Relaxed structures from a DFT study of Li on Al's site paired with one Al vacancy in LiAl (Fd-3m)

They can include metastable forms and reference structures, such as a clean host or a free molecule. Learned potentials proposed many of the starting structures, and made any amorphous part.

A periodic cell (Al52Li55), relaxed in r2SCAN:
107
Lattice="0 9.5155 9.5155 9.5155 0 9.5155 9.5155 9.5155 0" pbc="T T T"
Li 1.607 1.6 1.595
Li 4.745 4.737 1.593
Al 7.928 7.931 1.569
Li 3.152 3.192 3.087
Li 6.282 6.286 3.105
Li 9.573 9.578 3.105
Al 3.205 6.348 3.178
Al 6.345 9.514 3.169
Al 9.509 12.655 3.179
Al 4.757 1.586 4.739
Al 1.542 4.801 4.699
Al 7.919 4.751 4.743
Al 4.763 7.917 4.742
Li 7.93 7.929 4.727
Al 11.107 7.94 4.744
Al 7.941 11.096 4.743
Li 4.751 4.744 4.756
Li 11.115 11.108 4.756
Li 6.348 3.149 6.336
Al 3.156 3.187 6.328
Al 9.514 3.183 6.338
Al 6.348 6.346 6.342
Li 9.529 6.329 6.346
Al 12.676 6.345 6.339
Li 3.125 6.362 6.304
Li 6.333 9.525 6.341
Al 9.513 9.511 6.342
Li 12.71 9.511 6.336
Li 9.498 12.733 6.304
Al 9.52 15.855 6.386
Al 7.941 1.581 7.933
Li 7.936 4.738 7.939
Al 11.122 4.737 7.934
Al 4.758 4.762 7.923
Al 1.581 7.941 7.944
Li 4.744 7.943 7.941
Al 7.933 7.925 7.922
Li 11.12 7.923 7.94
Al 14.278 7.918 7.933
Al 4.74 11.118 7.941
Li 7.916 11.114 7.941
Al 11.097 11.101 7.923
Li 14.273 11.101 7.925
Al 7.917 14.278 7.943
Li 11.107 14.267 7.932
Al 9.524 0.012 9.515
Al 6.355 3.186 9.529
Al 12.675 3.182 9.5
Al 3.174 6.344 9.516
Al 9.523 6.335 9.479
Al 15.848 6.335 9.515
Al 6.365 9.494 9.533
Al 12.672 9.504 9.529
Li 15.865 9.51 9.496
Al 9.515 12.685 9.516
Li 12.693 12.681 9.507
Li 9.501 15.873 9.493
Li 9.587 3.126 9.577
Li 6.366 6.347 9.552
Li 12.733 6.272 9.578
Li 9.512 9.492 9.552
Li 3.106 9.585 9.556
Li 6.274 12.752 9.556
Al 7.98 4.782 11.145
Al 4.739 7.943 11.104
Al 11.076 7.878 11.145
Li 14.271 7.939 11.097
Li 4.764 11.095 11.102
Al 7.916 11.12 11.104
Li 11.11 11.106 11.094
Al 14.274 11.1 11.104
Li 17.436 11.104 11.097
Li 7.932 14.266 11.099
Al 11.1 14.274 11.098
Li 14.268 14.264 11.095
Li 11.108 17.442 11.098
Li 10.999 4.86 11.215
Li 8.062 7.797 11.226
Li 6.367 9.492 12.695
Li 12.65 9.478 12.7
Al 9.516 9.554 12.673
Al 6.347 12.682 12.693
Li 9.507 12.671 12.692
Al 12.686 12.688 12.684
Li 15.895 12.723 12.701
Al 9.515 15.859 12.682
Li 12.704 15.868 12.692
Al 15.82 15.857 12.673
Al 12.692 19.027 12.693
Li 10.966 7.798 14.139
Li 17.574 14.407 14.142
Al 7.966 7.892 14.232
Li 7.923 11.104 14.276
Al 11.099 11.108 14.272
Li 14.273 11.1 14.268
Li 11.104 14.271 14.27
Al 14.266 14.275 14.273
Li 14.27 17.452 14.277
Al 6.35 9.509 15.845
Li 9.509 9.481 15.843
Al 12.677 9.491 15.833
Al 15.882 12.696 15.833
Li 15.893 15.865 15.844
Li 12.689 12.685 15.874
Li 11.104 11.101 17.417
Li 14.273 14.27 17.418
Li 17.436 17.454 17.459

A periodic cell (Al52Li55), relaxed in r2SCAN:
107
Lattice="0 9.5155 9.5155 9.5155 0 9.5155 9.5155 9.5155 0" pbc="T T T"
Al 3.173 3.17 0.03
Li 1.6 1.599 1.607
Li 4.745 4.744 1.605
Al 7.93 7.929 1.574
Li 3.173 3.172 3.077
Li 6.293 6.291 3.111
Li 9.569 9.567 3.111
Al 4.758 1.586 4.736
Li 4.749 4.748 4.748
Al 7.913 4.75 4.746
Al 1.587 4.757 4.737
Al 4.752 7.912 4.746
Li 7.93 7.929 4.728
Al 11.11 7.946 4.746
Al 7.948 11.108 4.746
Li 11.112 11.11 4.748
Al 6.336 0.009 6.345
Li 6.359 3.15 6.33
Al 3.173 3.171 6.342
Al 9.477 3.177 6.342
Al 6.345 6.343 6.341
Li 9.555 6.304 6.338
Li 3.151 6.359 6.331
Al 12.682 6.382 6.343
Al 3.178 9.476 6.342
Al 9.516 9.514 6.341
Li 12.71 9.5 6.331
Li 6.307 9.553 6.338
Al 6.383 12.681 6.343
Li 9.501 12.709 6.331
Al 9.525 15.85 6.346
Al 7.931 1.58 7.934
Li 7.939 4.748 7.948
Al 11.168 4.691 7.905
Al 4.76 4.759 7.924
Al 1.581 7.929 7.934
Li 4.75 7.938 7.947
Al 7.931 7.929 7.925
Li 11.111 7.921 7.947
Al 14.279 7.929 7.934
Li 7.923 11.109 7.947
Al 11.101 11.099 7.924
Li 14.275 11.099 7.93
Al 4.694 11.166 7.905
Al 7.93 14.278 7.934
Li 11.101 14.274 7.93
Li 9.608 3.099 9.534
Al 6.342 3.172 9.515
Al 3.173 6.341 9.515
Li 6.348 6.347 9.531
Al 9.534 6.325 9.497
Li 12.76 6.253 9.534
Al 6.328 9.532 9.497
Li 9.512 9.511 9.531
Al 12.687 9.517 9.515
Li 15.875 9.5 9.5
Li 3.1 9.606 9.534
Al 9.518 12.686 9.515
Li 12.688 12.687 9.52
Li 6.254 12.758 9.534
Li 9.501 15.874 9.499
Al 7.943 4.745 11.103
Li 11.093 4.767 11.109
Al 4.747 7.942 11.103
Li 7.93 7.929 11.094
Al 11.114 7.916 11.103
Li 14.272 7.933 11.102
Li 4.769 11.091 11.11
Al 7.918 11.112 11.103
Li 11.096 11.094 11.097
Al 14.275 11.099 11.091
Li 17.442 11.103 11.102
Li 7.934 14.27 11.102
Al 11.101 14.274 11.091
Li 14.28 14.279 11.096
Li 11.105 17.441 11.101
Al 12.688 12.687 12.645
Li 9.511 6.348 12.694
Al 12.681 6.348 12.693
Li 6.35 9.51 12.694
Al 9.529 9.528 12.684
Li 12.683 9.528 12.715
Al 15.838 9.537 12.706
Al 6.35 12.68 12.693
Li 9.53 12.682 12.715
Li 15.847 12.691 12.714
Al 19.026 12.694 12.693
Al 9.537 15.837 12.706
Li 12.693 15.845 12.715
Al 15.846 15.845 12.684
Al 12.695 19.024 12.693
Al 7.93 7.929 14.274
Li 11.092 7.926 14.263
Li 7.928 11.092 14.263
Al 11.134 11.132 14.307
Al 14.242 14.241 14.307
Li 17.448 14.282 14.264
Li 14.284 17.447 14.263
Li 14.142 11.233 14.402
Li 11.234 14.141 14.401
Li 9.531 9.53 15.874
Li 15.845 15.844 15.875
Li 11.23 11.228 17.31
Li 14.146 14.145 17.312
Li 17.446 17.445 17.449
Al 9.54 9.539 19.008
Al 15.836 15.836 19.009

A periodic cell (Al52Li55), relaxed in r2SCAN:
107
Lattice="0 9.5155 9.5155 9.5155 0 9.5155 9.5155 9.5155 0" pbc="T T T"
Al 6.339 6.335 0.028
Li 1.597 1.582 1.593
Al 4.747 4.752 1.577
Al 7.942 7.937 1.582
Li 3.115 3.123 3.113
Li 9.571 9.582 3.108
Al 3.183 6.332 3.164
Li 6.348 6.347 3.159
Al 9.496 6.331 3.177
Al 6.348 9.515 3.169
Al 9.516 12.692 3.184
Li 4.807 4.68 4.684
Li 7.958 7.936 4.749
Al 11.066 7.938 4.739
Al 7.941 11.108 4.747
Al 4.742 1.619 4.757
Al 1.583 4.75 4.75
Al 7.929 4.755 4.759
Al 4.761 7.93 4.757
Li 11.145 11.065 4.782
Li 12.845 9.354 6.192
Al 3.184 3.179 6.335
Al 9.508 3.178 6.329
Al 0.019 6.346 6.341
Li 3.175 6.329 6.33
Al 6.353 6.334 6.333
Li 9.517 6.332 6.346
Al 3.172 9.515 6.344
Li 6.349 9.53 6.345
Al 9.509 9.514 6.345
Al 6.346 12.669 6.345
Li 9.51 12.695 6.336
Li 6.349 3.166 6.355
Al 7.927 1.567 7.925
Li 7.955 4.746 7.938
Al 4.759 4.762 7.93
Al 11.124 4.753 7.922
Al 1.582 7.936 7.937
Li 4.759 7.944 7.947
Al 7.921 7.93 7.927
Li 11.129 7.936 7.904
Al 4.752 11.106 7.937
Li 7.943 11.096 7.941
Al 11.124 11.09 7.908
Li 14.254 11.063 7.893
Al 7.909 14.296 7.906
Li 11.102 14.263 7.93
Al 14.282 7.929 7.973
Al 6.34 3.171 9.511
Al 3.175 6.346 9.507
Li 6.353 6.339 9.525
Al 9.518 6.348 9.513
Li 12.692 6.325 9.515
Al 6.353 9.525 9.514
Li 9.52 9.518 9.516
Al 12.685 9.516 9.528
Li 15.876 9.514 9.514
Al 3.194 12.701 9.513
Li 6.337 12.696 9.504
Al 9.509 12.681 9.527
Li 12.688 12.685 9.517
Li 9.495 15.85 9.524
Al 9.515 19.022 9.511
Li 9.569 3.122 9.562
Li 3.121 9.589 9.579
Al 7.929 4.757 11.119
Li 11.107 4.763 11.087
Al 4.752 7.943 11.067
Li 7.92 7.949 11.117
Al 11.103 7.927 11.112
Li 14.266 7.921 11.087
Al 7.918 11.078 11.111
Li 11.092 11.096 11.091
Al 14.278 11.102 11.104
Li 17.448 11.111 11.094
Al 11.126 14.296 11.123
Li 14.268 14.296 11.128
Li 11.128 17.43 11.141
Li 4.822 11.132 11.178
Li 7.872 14.211 11.158
Li 9.513 6.326 12.689
Al 9.518 9.529 12.679
Li 12.686 9.52 12.682
Li 6.346 12.69 12.684
Li 9.522 12.687 12.685
Al 12.687 12.675 12.685
Li 15.878 12.689 12.689
Al 15.829 15.899 12.713
Li 6.207 9.385 12.83
Li 12.848 16.011 12.843
Al 12.751 18.986 12.751
Li 7.851 11.136 14.21
Al 7.971 7.931 14.271
Li 11.098 7.929 14.258
Al 11.105 11.101 14.274
Li 14.276 11.107 14.27
Al 14.281 14.231 14.271
Li 11.12 14.304 14.271
Li 17.426 14.292 14.28
Li 15.729 15.996 15.724
Al 12.721 15.897 15.821
Al 15.811 19.008 15.811
Li 9.502 9.527 15.86
Li 12.694 12.691 15.874
Li 11.097 11.119 17.443
Li 14.276 14.303 17.433
Li 17.418 17.44 17.426

A periodic cell (Al52Li55), relaxed in r2SCAN:
107
Lattice="0 9.5155 9.5155 9.5155 0 9.5155 9.5155 9.5155 0" pbc="T T T"
Al 6.339 6.338 0.017
Li 1.594 1.592 1.539
Al 4.724 4.742 1.589
Al 7.963 7.964 1.604
Al 3.184 6.349 3.164
Li 6.344 6.35 3.158
Al 12.684 9.54 3.216
Al 9.537 12.675 3.199
Li 2.997 2.979 3.255
Li 9.731 9.729 3.263
Li 4.778 4.667 4.685
Al 1.582 4.788 4.739
Al 11.112 7.896 4.735
Li 7.976 7.96 4.741
Al 7.9 11.114 4.737
Al 4.791 1.57 4.754
Al 7.928 4.757 4.759
Al 4.758 7.932 4.758
Li 12.566 9.634 6.205
Li 9.635 12.572 6.203
Al 6.352 0.02 6.335
Al 9.505 3.179 6.331
Li 3.177 6.338 6.335
Al 6.351 6.336 6.333
Li 9.516 6.334 6.344
Al 12.68 6.336 6.344
Al 0.013 6.352 6.343
Li 6.34 9.525 6.347
Al 9.556 9.556 6.295
Al 12.656 12.634 6.285
Al 6.337 12.679 6.346
Li 6.351 3.164 6.355
Al 7.947 1.581 7.944
Al 4.741 4.741 7.91
Al 11.108 4.737 7.938
Li 7.949 4.753 7.941
Al 1.579 7.943 7.941
Li 4.758 7.942 7.947
Al 7.937 7.948 7.91
Li 11.102 7.956 7.9
Al 14.263 7.951 7.909
Al 4.745 11.109 7.94
Li 7.965 11.098 7.913
Li 14.237 11.086 7.89
Li 11.099 14.234 7.903
Al 7.951 14.255 7.908
Al 11.099 11.11 7.96
Al 6.342 3.167 9.511
Al 3.168 6.343 9.513
Li 6.344 6.345 9.516
Al 9.521 6.348 9.512
Li 12.695 6.337 9.504
Al 6.351 9.529 9.522
Li 9.508 9.513 9.523
Al 12.681 9.519 9.522
Li 15.87 9.508 9.507
Li 6.334 12.697 9.503
Al 9.506 12.679 9.535
Li 12.693 12.69 9.52
Li 9.493 15.854 9.524
Li 9.572 3.12 9.58
Li 3.132 9.58 9.591
Al 7.946 4.739 11.115
Li 11.126 4.748 11.119
Al 4.742 7.947 11.117
Li 7.932 7.934 11.086
Al 11.101 7.931 11.111
Li 14.264 7.922 11.086
Al 7.927 11.099 11.099
Li 11.093 11.094 11.088
Al 14.276 11.103 11.102
Li 17.466 11.092 11.131
Al 11.101 14.275 11.101
Li 14.282 14.278 11.093
Li 11.092 17.464 11.143
Li 4.791 11.166 11.179
Li 7.868 14.215 11.156
Al 6.345 6.346 12.68
Li 9.497 6.337 12.685
Li 6.338 9.496 12.688
Al 9.503 9.529 12.677
Li 12.689 9.516 12.682
Al 15.847 9.515 12.686
Li 6.348 12.69 12.684
Li 9.519 12.69 12.683
Al 12.686 12.688 12.682
Li 15.864 12.707 12.684
Al 9.504 15.835 12.692
Li 12.71 15.863 12.688
Li 7.863 11.163 14.209
Al 7.931 7.928 14.275
Li 11.1 7.925 14.256
Al 11.102 11.104 14.272
Li 14.28 11.106 14.269
Li 11.095 14.286 14.279
Al 14.279 14.272 14.274
Li 17.463 14.255 14.281
Li 14.25 17.474 14.296
Li 9.494 9.523 15.851
Al 12.686 9.516 15.858
Li 12.7 12.7 15.868
Li 15.862 15.861 15.866
Li 11.102 11.115 17.442
Li 17.444 17.45 17.45
Li 14.266 14.283 17.458
Al 9.519 9.517 19.027
Al 12.701 12.7 19.026

A periodic cell (Al52Li55), relaxed in r2SCAN:
107
Lattice="0 9.5155 9.5155 9.5155 0 9.5155 9.5155 9.5155 0" pbc="T T T"
Al 6.338 6.334 0.003
Al 4.732 4.766 1.507
Li 1.615 1.61 1.609
Al 7.919 7.916 1.597
Li 9.572 9.57 3.106
Li 3.24 3.241 3.24
Al 3.227 6.284 3.203
Li 6.25 3.257 3.256
Li 6.216 6.217 3.289
Al 1.544 4.747 4.747
Li 7.935 7.91 4.745
Al 11.108 7.938 4.733
Al 7.94 11.109 4.739
Al 4.732 1.508 4.765
Al 7.997 4.771 4.77
Al 4.759 7.964 4.758
Li 11.135 11.109 4.76
Li 6.216 3.29 6.216
Li 3.278 6.227 6.226
Al 6.338 0.004 6.333
Al 3.227 3.204 6.283
Al 0.003 6.342 6.341
Al 6.318 6.295 6.294
Al 12.678 6.345 6.344
Li 6.354 9.534 6.346
Al 9.518 9.515 6.339
Li 12.682 9.486 6.344
Al 6.346 12.675 6.343
Li 9.502 12.685 6.335
Li 9.544 6.353 6.351
Al 7.92 1.598 7.915
Li 7.935 4.746 7.908
Al 11.108 4.734 7.936
Al 1.591 7.922 7.921
Li 4.756 7.92 7.918
Al 7.914 7.916 7.914
Li 11.092 7.938 7.937
Al 14.285 7.928 7.927
Al 4.748 11.107 7.935
Li 7.943 11.09 7.942
Al 11.116 11.121 7.911
Li 14.268 11.11 7.892
Al 7.928 14.273 7.923
Li 11.125 14.26 7.903
Al 4.759 4.76 7.963
Al 6.344 3.171 9.516
Li 6.354 6.348 9.532
Al 9.518 6.34 9.513
Li 12.682 6.345 9.484
Al 6.347 9.525 9.525
Li 9.516 9.518 9.518
Al 12.688 9.516 9.515
Li 15.872 9.506 9.505
Al 19.024 9.513 9.512
Li 6.334 12.694 9.502
Al 9.505 12.683 9.528
Li 12.684 12.676 9.521
Li 9.494 15.851 9.52
Al 12.686 15.859 9.519
Li 9.572 3.107 9.568
Li 3.126 9.577 9.577
Al 7.94 4.741 11.107
Li 11.135 4.761 11.107
Al 4.748 7.935 11.107
Li 7.943 7.942 11.089
Al 11.117 7.911 11.12
Li 14.269 7.893 11.109
Al 7.914 11.111 11.11
Li 11.09 11.09 11.089
Al 14.281 11.103 11.101
Li 17.442 11.102 11.1
Al 11.105 14.275 11.101
Li 14.275 14.27 11.094
Li 11.101 17.441 11.109
Li 4.807 11.174 11.172
Li 7.846 14.219 11.182
Al 6.346 6.343 12.675
Li 9.501 6.335 12.684
Li 6.334 9.503 12.692
Al 9.505 9.529 12.681
Li 12.684 9.522 12.675
Al 15.859 9.518 12.685
Li 9.521 12.685 12.684
Al 12.686 12.684 12.682
Li 15.869 12.694 12.693
Al 19.023 12.691 12.69
Al 9.518 15.848 12.69
Li 12.696 15.867 12.693
Al 12.704 19.017 12.698
Li 7.846 11.183 14.217
Al 7.928 7.925 14.271
Li 11.125 7.904 14.258
Al 11.105 11.102 14.273
Li 14.275 11.095 14.269
Li 11.089 14.281 14.28
Al 14.277 14.271 14.27
Li 17.451 14.268 14.268
Li 14.264 17.457 14.282
Li 9.495 9.522 15.849
Al 9.518 12.691 15.846
Al 12.686 9.52 15.858
Li 12.696 12.694 15.867
Li 15.862 15.86 15.858
Li 11.101 11.109 17.439
Li 17.44 17.446 17.444
Li 14.264 14.283 17.456
Al 12.703 12.699 19.015

A periodic cell (Al52Li55), relaxed in r2SCAN:
107
Lattice="0 9.5155 9.5155 9.5155 0 9.5155 9.5155 9.5155 0" pbc="T T T"
Al 6.341 6.349 0.018
Li 1.54 1.587 1.584
Al 4.73 4.824 1.558
Al 7.944 7.946 1.58
Li 3.275 2.96 2.958
Li 9.582 9.573 3.118
Al 0 3.174 3.172
Al 9.505 6.331 3.172
Al 3.185 6.351 3.165
Li 6.344 6.351 3.158
Al 6.345 9.515 3.17
Al 1.609 4.726 4.724
Li 4.795 4.665 4.664
Al 7.916 4.745 4.744
Li 7.957 7.936 4.75
Al 11.119 7.947 4.736
Al 7.944 11.112 4.74
Li 11.143 11.107 4.749
Al 4.73 1.56 4.823
Al 4.761 7.933 4.756
Al 6.341 0.019 6.347
Al 3.185 3.166 6.35
Li 6.344 3.16 6.349
Al 0.009 6.34 6.339
Li 3.173 6.332 6.33
Al 6.35 6.335 6.333
Li 9.514 6.342 6.341
Al 12.685 6.345 6.343
Li 6.354 9.527 6.335
Al 9.517 9.522 6.346
Al 6.347 12.677 6.339
Li 9.508 12.7 6.332
Li 12.681 9.493 6.353
Al 7.944 1.581 7.944
Al 11.119 4.738 7.945
Al 4.761 4.758 7.931
Li 7.957 4.751 7.934
Al 7.909 7.949 7.948
Li 11.09 7.92 7.918
Al 14.289 7.929 7.928
Al 4.744 11.11 7.897
Al 11.101 11.117 7.928
Li 14.262 11.088 7.916
Li 11.099 14.261 7.929
Al 1.598 7.956 7.954
Li 4.752 7.969 7.967
Li 7.919 11.099 7.967
Al 7.911 14.254 7.95
Al 9.512 0 9.513
Al 6.345 3.171 9.514
Li 6.354 6.337 9.525
Al 9.517 6.347 9.52
Li 12.681 6.354 9.491
Li 9.537 9.509 9.508
Al 12.681 9.515 9.514
Li 15.872 9.506 9.505
Al 3.216 12.681 9.54
Al 9.518 12.68 9.529
Li 12.687 12.688 9.515
Al 12.688 15.849 9.513
Li 9.495 15.854 9.521
Li 9.583 3.12 9.571
Al 6.305 9.572 9.57
Li 6.199 12.563 9.64
Li 3.258 9.719 9.719
Al 7.944 4.742 11.11
Li 11.143 4.75 11.105
Al 4.744 7.898 11.11
Al 11.102 7.928 11.116
Li 14.262 7.917 11.087
Li 7.919 7.968 11.097
Al 7.991 11.089 11.087
Li 11.089 11.093 11.091
Al 14.277 11.103 11.102
Li 17.447 11.103 11.102
Al 11.105 14.274 11.101
Li 14.275 14.279 11.104
Li 11.131 17.463 11.102
Li 7.846 14.19 11.154
Li 6.199 9.642 12.562
Li 6.256 12.607 12.604
Al 6.348 6.34 12.676
Li 9.508 6.333 12.699
Al 3.216 9.542 12.679
Al 9.518 9.53 12.678
Li 12.687 9.516 12.687
Li 9.521 12.688 12.686
Al 12.686 12.687 12.686
Li 15.869 12.696 12.695
Li 12.692 15.863 12.709
Li 7.846 11.156 14.188
Li 11.099 7.93 14.259
Al 7.911 7.952 14.252
Al 11.105 11.103 14.273
Li 14.275 11.106 14.277
Li 11.087 14.286 14.284
Al 14.284 14.272 14.271
Li 17.448 14.268 14.267
Li 14.279 17.475 14.268
Al 12.688 9.514 15.847
Al 9.505 12.689 15.845
Li 9.495 9.523 15.852
Li 12.692 12.71 15.862
Li 15.872 15.861 15.859
Li 17.445 17.449 17.447
Li 11.131 11.103 17.461
Li 14.279 14.27 17.473

A periodic cell (Al52Li55), relaxed in r2SCAN:
107
Lattice="0 9.5155 9.5155 9.5155 0 9.5155 9.5155 9.5155 0" pbc="T T T"
Al 4.717 4.786 1.542
Li 1.583 1.585 1.584
Al 7.949 7.966 1.579
Li 3.037 3.115 3.113
Li 9.587 9.585 3.113
Al 0.004 3.174 3.172
Al 3.208 6.309 3.195
Li 6.345 6.435 3.157
Li 5.137 4.35 4.349
Al 1.563 4.749 4.748
Al 11.103 7.935 4.729
Al 7.942 11.109 4.743
Al 4.717 1.543 4.785
Al 7.951 4.784 4.782
Al 4.758 7.949 4.761
Li 7.969 7.929 4.76
Li 11.124 11.082 4.786
Al 3.208 3.196 6.308
Al 0.007 6.339 6.338
Li 3.232 6.27 6.269
Al 6.324 6.313 6.311
Al 12.676 6.348 6.347
Li 6.349 9.533 6.341
Al 9.519 9.514 6.349
Al 6.346 12.678 6.343
Li 9.504 12.692 6.331
Li 6.345 3.158 6.434
Li 9.534 6.36 6.359
Li 12.669 9.484 6.356
Al 11.102 4.73 7.933
Al 4.758 4.763 7.947
Li 7.969 4.761 7.928
Al 1.577 7.935 7.934
Li 4.752 7.94 7.939
Al 7.906 7.931 7.929
Li 11.097 7.929 7.928
Al 14.297 7.93 7.929
Al 4.744 11.107 7.919
Al 11.098 11.128 7.929
Li 14.247 11.075 7.91
Al 7.932 14.277 7.91
Li 11.099 14.262 7.929
Al 7.949 1.58 7.964
Li 7.951 11.082 7.952
Li 6.326 12.698 9.425
Al 6.343 3.171 9.514
Li 6.349 6.342 9.531
Al 9.519 6.35 9.513
Li 12.67 6.357 9.482
Al 0.008 9.518 9.517
Al 6.317 9.546 9.545
Li 9.533 9.499 9.498
Al 12.677 9.514 9.512
Li 15.866 9.51 9.508
Al 3.203 12.684 9.529
Li 12.69 12.682 9.519
Al 12.689 15.856 9.516
Li 9.588 3.114 9.584
Li 3.184 9.638 9.637
Al 9.476 12.712 9.557
Al 6.372 15.83 9.56
Li 9.436 15.793 9.585
Al 7.942 4.745 11.108
Li 11.124 4.787 11.08
Al 4.744 7.92 11.106
Al 11.099 7.929 11.127
Li 14.247 7.911 11.073
Li 7.952 7.953 11.081
Al 7.944 11.073 11.072
Li 11.081 11.079 11.077
Al 14.276 11.103 11.101
Li 17.444 11.099 11.098
Al 11.121 14.278 11.1
Li 14.272 14.274 11.102
Li 11.101 17.436 11.108
Li 5.053 11.425 11.425
Li 7.514 13.867 11.508
Al 6.346 6.345 12.677
Li 9.504 6.332 12.691
Li 6.326 9.426 12.697
Al 3.203 9.53 12.682
Li 12.69 9.52 12.681
Al 15.859 9.516 12.685
Al 9.476 9.558 12.711
Li 9.599 12.686 12.685
Al 12.685 12.686 12.685
Li 15.869 12.695 12.694
Al 9.478 15.821 12.661
Li 12.699 15.868 12.703
Li 7.511 11.511 13.864
Al 7.932 7.911 14.276
Li 11.099 7.93 14.261
Al 11.121 11.101 14.276
Li 14.272 11.103 14.272
Li 11.081 14.296 14.295
Al 14.279 14.273 14.272
Li 17.451 14.27 14.268
Li 14.256 17.465 14.302
Al 6.372 9.562 15.828
Li 9.436 9.587 15.791
Al 9.477 12.662 15.819
Al 12.689 9.518 15.854
Li 12.699 12.704 15.866
Li 15.862 15.859 15.858
Li 11.101 11.109 17.435
Li 17.451 17.451 17.449
Li 14.256 14.303 17.463

A periodic cell (Al52Li55), relaxed in r2SCAN:
107
Lattice="0 9.5155 9.5155 9.5155 0 9.5155 9.5155 9.5155 0" pbc="T T T"
Al 3.199 3.179 0.018
Al 6.35 6.335 0.027
Li 1.608 1.592 1.604
Al 4.713 4.75 1.6
Al 7.943 7.936 1.577
Li 9.562 9.583 3.12
Al 3.161 3.033 3.153
Al 0.022 3.179 3.195
Li 6.277 3.177 3.179
Li 6.325 6.347 3.166
Al 9.498 6.333 3.177
Al 1.606 4.746 4.709
Li 4.741 4.665 4.739
Al 11.06 7.948 4.742
Al 7.937 11.11 4.747
Al 4.779 1.582 4.774
Al 7.92 4.763 4.754
Al 4.76 7.945 4.757
Li 7.952 7.932 4.76
Li 11.151 11.077 4.853
Li 12.841 9.357 6.209
Li 3.184 3.175 6.275
Al 9.5 3.18 6.325
Al 0.031 6.335 6.345
Li 3.168 6.347 6.32
Al 6.342 6.33 6.337
Li 9.518 6.33 6.344
Al 6.345 12.677 6.342
Li 9.505 12.713 6.322
Li 6.374 3.179 6.369
Li 6.358 9.527 6.354
Al 9.502 9.513 6.357
Li 14.208 11.125 7.835
Al 7.932 1.567 7.928
Al 11.125 4.742 7.92
Al 4.758 4.763 7.916
Li 7.95 4.765 7.945
Al 1.58 7.936 7.937
Li 4.763 7.931 7.947
Al 7.927 7.916 7.922
Li 11.116 7.942 7.917
Al 4.75 11.109 7.934
Li 7.947 11.105 7.944
Al 11.117 11.084 7.895
Li 11.165 14.206 7.863
Al 7.91 14.297 7.906
Al 14.281 7.919 7.982
Al 6.33 3.181 9.496
Al 3.18 6.333 9.493
Li 6.348 6.33 9.513
Al 9.527 6.337 9.522
Li 12.679 6.32 9.526
Al 0.007 9.514 9.519
Al 6.362 9.512 9.498
Li 9.511 9.524 9.507
Al 12.678 9.531 9.507
Li 15.87 9.532 9.501
Li 6.326 12.714 9.502
Al 9.517 12.681 9.514
Li 12.688 12.685 9.518
Li 9.518 15.83 9.512
Li 9.556 3.133 9.553
Li 3.122 9.58 9.557
Al 7.924 4.743 11.121
Li 11.12 4.747 11.116
Al 4.746 7.947 11.055
Li 7.922 7.94 11.112
Al 11.11 7.946 11.106
Li 14.252 7.932 11.082
Li 4.859 11.074 11.144
Al 7.898 11.084 11.113
Li 11.082 11.09 11.079
Al 14.277 11.102 11.094
Li 17.446 11.136 11.099
Al 11.126 14.293 11.122
Li 14.272 14.303 11.111
Li 11.143 17.433 11.14
Li 7.869 14.208 11.16
Li 9.533 6.317 12.676
Al 12.684 6.347 12.681
Al 9.51 9.532 12.674
Li 12.683 9.534 12.678
Al 15.865 9.517 12.68
Li 9.52 12.686 12.683
Al 12.689 12.675 12.684
Li 15.851 12.691 12.687
Al 15.825 15.898 12.713
Li 6.213 9.356 12.836
Al 3.255 9.511 12.765
Li 12.829 15.995 12.825
Li 11.085 7.934 14.248
Li 7.837 11.128 14.201
Al 7.987 7.918 14.277
Al 11.098 11.102 14.272
Li 14.28 11.097 14.275
Al 14.277 14.241 14.275
Li 11.116 14.302 14.268
Li 17.436 14.302 14.263
Li 15.735 15.996 15.731
Li 12.691 12.69 15.848
Al 12.716 15.899 15.821
Al 15.836 18.989 15.831
Li 9.503 9.533 15.865
Al 12.684 9.518 15.861
Li 11.102 11.137 17.442
Li 14.265 14.303 17.433
Li 17.444 17.435 17.439
